Relaxed point defects in ZnMoN2 (P63mc)

Each is one defect in a periodic cell, named by the atoms that it adds and removes. Nearby atoms may have rearranged, and its site needn't be the most stable one. Unless it was free, the lattice is the bulk crystal's, which may come from another functional.

One interstitial N atom (Mo18N37Zn18), relaxed in r2SCAN with the lattice free:
73
Lattice="4.3816 7.5892 0 4.3816 -7.5892 0 -0.0001 0 -11.5121" pbc="T T T"
Zn 2.911 -3.369 -11.488
Zn 5.855 -3.369 -11.488
Zn 1.462 -0.86 -11.488
Zn 7.304 -0.86 -11.488
Zn 4.383 -0.847 -11.493
Zn 2.934 1.689 -11.488
Zn 5.832 1.689 -11.488
Zn 4.383 4.213 -11.502
Zn 4.383 -5.906 -11.447
N 4.383 -4.209 -10.214
N 2.926 -1.688 -10.192
N 5.84 -1.688 -10.192
N 1.472 0.834 -10.214
N 4.383 0.835 -10.192
N 7.295 0.834 -10.214
N 2.931 3.375 -10.191
N 5.835 3.375 -10.191
N 4.383 5.889 -10.191
Mo 4.383 -5.906 -8.874
Mo 2.921 -3.372 -8.875
Mo 5.845 -3.372 -8.875
Mo 1.466 -0.85 -8.875
Mo 4.383 -0.847 -8.852
Mo 7.301 -0.85 -8.875
Mo 2.927 1.682 -8.875
Mo 5.839 1.682 -8.875
Mo 4.383 4.213 -8.849
N 4.383 -4.18 -7.723
N 1.496 0.82 -7.723
N 7.27 0.82 -7.723
N 2.918 -1.693 -7.638
N 5.848 -1.693 -7.638
N 4.383 0.845 -7.638
N 2.917 3.366 -7.638
N 5.849 3.366 -7.638
N 4.383 5.906 -7.638
Zn 4.383 -4.027 -5.84
Zn 1.629 0.743 -5.84
Zn 7.137 0.743 -5.84
Zn 2.923 -1.689 -5.726
Zn 5.843 -1.689 -5.726
Zn 4.383 0.839 -5.726
Zn 2.891 3.352 -5.732
Zn 5.875 3.352 -5.732
Zn 4.383 5.935 -5.732
N 4.383 -5.906 -5.445
N 2.946 -3.385 -4.398
N 5.82 -3.385 -4.398
N 1.467 -0.822 -4.398
N 4.383 -0.847 -4.412
N 7.3 -0.822 -4.398
N 2.904 1.667 -4.398
N 5.863 1.667 -4.398
N 4.383 4.213 -4.43
N 4.383 -5.906 -4.09
Mo 2.919 -1.692 -3.078
Mo 5.848 -1.692 -3.078
Mo 4.383 0.844 -3.078
Mo 2.926 3.371 -3.09
Mo 5.841 3.371 -3.09
Mo 4.383 5.896 -3.09
Mo 4.383 -4.196 -2.997
Mo 1.483 0.828 -2.997
Mo 7.284 0.828 -2.997
N 2.893 -3.359 -1.851
N 5.873 -3.359 -1.851
N 1.463 -0.881 -1.851
N 7.304 -0.881 -1.851
N 4.383 -0.847 -1.867
N 2.953 1.7 -1.851
N 5.814 1.7 -1.851
N 4.383 4.213 -1.883
N 4.383 -5.906 -1.782
